Relaxed structures: P-3m1 NiTe2(0001) on P42/mnm MoO2(101)

9 cells of NiTe2(0001) on 4 of MoO2(101), with [2-1-10] along [10-1]; the film is strained by −1.8% and −2.9% in the plane and +3.6% along its normal. The learned potential PET-MAD placed the film on the substrate, for up to three pairs of terminations. DFT then relaxed up to 6 Å on each side of the interface, with the rest of the substrate held and the rest of the film rigid, and the same atoms of each slab alone.

The interface (40 Mo, 27 Ni, 80 O and 54 Te atoms), relaxed in r2SCAN+rVV10:
201
Lattice="0 11.2157 0 -9.8239 -5.6079 0 0 0 40.32" pbc="T T F"
O -8.702 -4.188 6.766
O -8.486 -1.38 6.767
O -3.574 -1.38 6.767
O -8.702 1.42 6.766
O -3.791 1.42 6.766
O -8.486 4.228 6.767
O -3.574 4.228 6.767
O -3.791 7.028 6.766
Mo -7.523 -2.96 7.504
Mo -9.663 -0.155 7.504
Mo -4.751 -0.155 7.504
Mo -7.523 2.648 7.504
Mo -2.611 2.648 7.504
Mo -9.663 5.453 7.504
Mo -4.751 5.453 7.504
Mo -2.611 8.256 7.504
O -6.011 -1.676 7.963
O -6.268 1.129 7.964
O -1.356 1.129 7.964
O -6.011 3.932 7.963
O -1.099 3.932 7.963
O -6.268 6.737 7.964
O -1.356 6.737 7.964
O -1.099 9.54 7.963
O -8.448 -2.546 9.115
O -8.743 0.258 9.117
O -3.831 0.258 9.117
O -8.448 3.062 9.115
O -3.536 3.062 9.115
O -8.743 5.865 9.117
O -3.831 5.866 9.117
O -3.536 8.67 9.115
Mo -7.304 -4.114 9.677
Mo -4.974 -1.311 9.674
Mo -7.304 1.494 9.677
Mo -2.392 1.494 9.677
Mo -4.974 4.297 9.674
Mo -0.062 4.297 9.674
Mo -2.392 7.102 9.677
Mo -0.062 9.905 9.674
O -5.9 -2.975 10.435
O -6.377 -0.17 10.436
O -1.465 -0.17 10.436
O -5.9 2.633 10.435
O -0.988 2.633 10.435
O -6.377 5.438 10.436
O -1.465 5.438 10.436
O -0.988 8.241 10.435
O -8.349 -4.14 11.464
O -8.839 -1.339 11.465
O -3.927 -1.339 11.465
O -8.349 1.468 11.464
O -3.437 1.468 11.464
O -8.839 4.268 11.465
O -3.927 4.268 11.465
O -3.437 7.076 11.464
Mo -7.368 -0.193 12.21
Mo -2.456 -0.193 12.21
Mo -4.912 2.611 12.21
Mo 0 2.611 12.21
Mo -7.368 5.415 12.21
Mo -2.456 5.415 12.21
Mo -4.912 8.219 12.21
Mo 0 8.219 12.21
O -6.319 -1.778 12.776
O -5.973 1.029 12.762
O -1.049 1.026 12.783
O -6.314 3.828 12.781
O -1.397 3.827 12.754
O -5.973 6.63 12.757
O -1.055 6.633 12.773
O -1.397 9.436 12.758
O -3.506 0.246 13.839
O -3.856 3.046 13.836
O -3.51 5.841 13.835
O -3.864 8.651 13.836
O -8.777 -2.542 13.857
O -8.408 0.267 13.857
O -8.785 3.058 13.855
O -8.408 5.869 13.859
Mo -7.336 -1.304 14.427
Mo -2.44 -1.341 14.399
Mo -4.922 1.469 14.408
Mo -0.015 1.488 14.433
Mo -7.354 4.278 14.424
Mo -2.433 4.269 14.402
Mo -4.925 7.066 14.389
Mo -0.036 7.091 14.421
O -6.417 -3.039 15.123
O -5.848 -0.232 15.085
O -0.938 -0.238 15.126
O -6.423 2.563 15.14
O -1.51 2.563 15.104
O -5.853 5.363 15.136
O -0.932 5.354 15.101
O -1.531 8.168 15.1
O -3.439 -1.319 16.166
O -3.903 1.508 16.192
O -8.385 4.294 16.245
O -3.427 4.292 16.174
O -3.952 7.071 16.156
O -8.794 -4.073 16.283
O -8.332 -1.27 16.271
O -8.85 1.514 16.277
Mo -7.254 -3.106 16.91
Mo -4.955 5.253 16.942
Mo -0.07 5.296 16.941
Mo -0.115 10.823 16.95
Mo -4.882 -0.283 16.974
Mo -7.304 2.453 16.958
Mo -2.394 2.482 16.988
Mo -2.495 8.047 16.959
O -5.901 -1.769 17.315
O -6.228 0.979 17.318
O -1.054 3.772 17.317
O -1.441 6.59 17.289
O -1.212 9.374 17.32
O -1.354 0.979 17.387
O -6.047 3.848 17.355
O -6.196 6.652 17.355
Te -3.474 3.724 19.298
Te -3.775 0.127 19.502
Te -3.535 7.731 19.604
Te -0.172 5.767 19.735
Te -7.067 2.177 19.842
Te -0.106 9.748 19.837
Te -7.003 -1.825 19.918
Te -0.203 2.074 19.954
Te -6.897 5.851 20.073
Ni -4.725 2.105 20.878
Ni -1.424 3.985 21.036
Ni -1.349 7.736 20.973
Ni -4.707 -1.693 21.068
Ni -7.967 0.194 21.216
Ni -1.368 0.233 21.18
Ni -4.697 5.987 21.203
Ni -7.942 3.997 21.384
Ni -7.999 -3.541 21.471
Te -2.588 2.115 22.309
Te -5.72 0.258 22.403
Te -5.615 3.986 22.396
Te -2.503 5.876 22.359
Te -2.515 9.56 22.366
Te -9.096 2.079 22.547
Te -9.148 -1.591 22.587
Te -5.755 7.799 22.647
Te -9.096 5.808 22.733
Te -6.96 -1.688 25.309
Te -3.686 0.181 25.309
Te -6.96 2.05 25.309
Te -0.411 2.05 25.309
Te -3.686 3.92 25.309
Te -6.96 5.789 25.309
Te -0.411 5.789 25.309
Te -3.686 7.658 25.309
Te -0.411 9.527 25.309
Ni -8.059 -3.556 26.663
Ni -4.784 -1.687 26.663
Ni -8.059 0.182 26.663
Ni -1.509 0.182 26.663
Ni -4.784 2.051 26.663
Ni -8.059 3.921 26.663
Ni -1.509 3.921 26.663
Ni -4.784 5.79 26.663
Ni -1.509 7.659 26.663
Te -9.157 -1.687 28.016
Te -5.882 0.182 28.016
Te -9.157 2.051 28.016
Te -2.607 2.051 28.016
Te -5.882 3.921 28.016
Te -9.157 5.79 28.016
Te -2.607 5.79 28.016
Te -5.882 7.659 28.016
Te -2.607 9.528 28.016
Te -6.997 -1.692 30.819
Te -3.722 0.177 30.819
Te -6.997 2.047 30.819
Te -0.448 2.047 30.819
Te -3.722 3.916 30.819
Te -6.997 5.785 30.819
Te -0.448 5.785 30.819
Te -3.722 7.655 30.819
Te -0.448 9.524 30.819
Ni -8.097 -3.561 32.154
Ni -4.822 -1.692 32.154
Ni -8.097 0.177 32.154
Ni -1.547 0.177 32.154
Ni -4.822 2.047 32.154
Ni -8.097 3.916 32.154
Ni -1.547 3.916 32.154
Ni -4.822 5.785 32.154
Ni -1.547 7.654 32.154
Te -9.197 -1.691 33.537
Te -5.922 0.178 33.537
Te -9.197 2.048 33.537
Te -2.648 2.048 33.537
Te -5.922 3.917 33.537
Te -9.197 5.786 33.537
Te -2.648 5.786 33.537
Te -5.922 7.656 33.537
Te -2.648 9.525 33.537

The strained slab of P-3m1 NiTe2(0001) alone (27 Ni and 54 Te atoms), relaxed in r2SCAN+rVV10:
81
Lattice="0 11.2157 0 -9.8239 -5.6079 0 0 0 26.88" pbc="T T F"
Te -6.816 -1.631 6.594
Te -3.542 0.238 6.594
Te -6.816 2.107 6.594
Te -0.267 2.107 6.594
Te -3.542 3.976 6.594
Te -6.816 5.846 6.594
Te -0.267 5.846 6.594
Te -3.542 7.715 6.594
Te -0.267 9.584 6.594
Ni -7.915 -3.491 7.962
Ni -4.64 -1.621 7.962
Ni -7.915 0.248 7.962
Ni -1.366 0.248 7.962
Ni -4.64 2.117 7.962
Ni -7.915 3.986 7.962
Ni -1.365 3.987 7.962
Ni -4.64 5.856 7.962
Ni -1.365 7.725 7.962
Te -9.012 -1.609 9.283
Te -5.737 0.261 9.282
Te -9.012 2.13 9.283
Te -2.463 2.13 9.283
Te -5.737 3.999 9.282
Te -9.012 5.869 9.283
Te -2.462 5.869 9.283
Te -5.737 7.738 9.283
Te -2.462 9.607 9.283
Te -6.863 -1.64 12.088
Te -3.589 0.23 12.088
Te -6.863 2.099 12.088
Te -0.314 2.099 12.088
Te -3.589 3.968 12.088
Te -6.863 5.837 12.088
Te -0.314 5.837 12.088
Te -3.589 7.707 12.088
Te -0.314 9.576 12.088
Ni -7.961 -3.508 13.443
Ni -4.687 -1.639 13.443
Ni -7.961 0.231 13.443
Ni -1.412 0.231 13.443
Ni -4.687 2.1 13.443
Ni -7.961 3.969 13.443
Ni -1.412 3.969 13.443
Ni -4.687 5.839 13.443
Ni -1.412 7.708 13.443
Te -9.059 -1.639 14.796
Te -5.785 0.231 14.796
Te -9.059 2.1 14.796
Te -2.51 2.1 14.796
Te -5.785 3.969 14.796
Te -9.059 5.838 14.796
Te -2.51 5.839 14.796
Te -5.785 7.708 14.796
Te -2.51 9.577 14.796
Te -6.9 -1.643 17.598
Te -3.625 0.226 17.598
Te -6.9 2.095 17.598
Te -0.35 2.095 17.598
Te -3.625 3.965 17.598
Te -6.9 5.834 17.598
Te -0.35 5.834 17.598
Te -3.625 7.703 17.598
Te -0.35 9.573 17.598
Ni -8 -3.513 18.933
Ni -4.725 -1.643 18.933
Ni -8 0.226 18.933
Ni -1.45 0.226 18.933
Ni -4.725 2.095 18.933
Ni -8 3.964 18.933
Ni -1.45 3.964 18.933
Ni -4.725 5.834 18.933
Ni -1.45 7.703 18.933
Te -9.1 -1.642 20.316
Te -5.825 0.227 20.316
Te -9.1 2.096 20.316
Te -2.551 2.096 20.316
Te -5.825 3.966 20.316
Te -9.1 5.835 20.316
Te -2.551 5.835 20.316
Te -5.825 7.704 20.316
Te -2.551 9.574 20.316
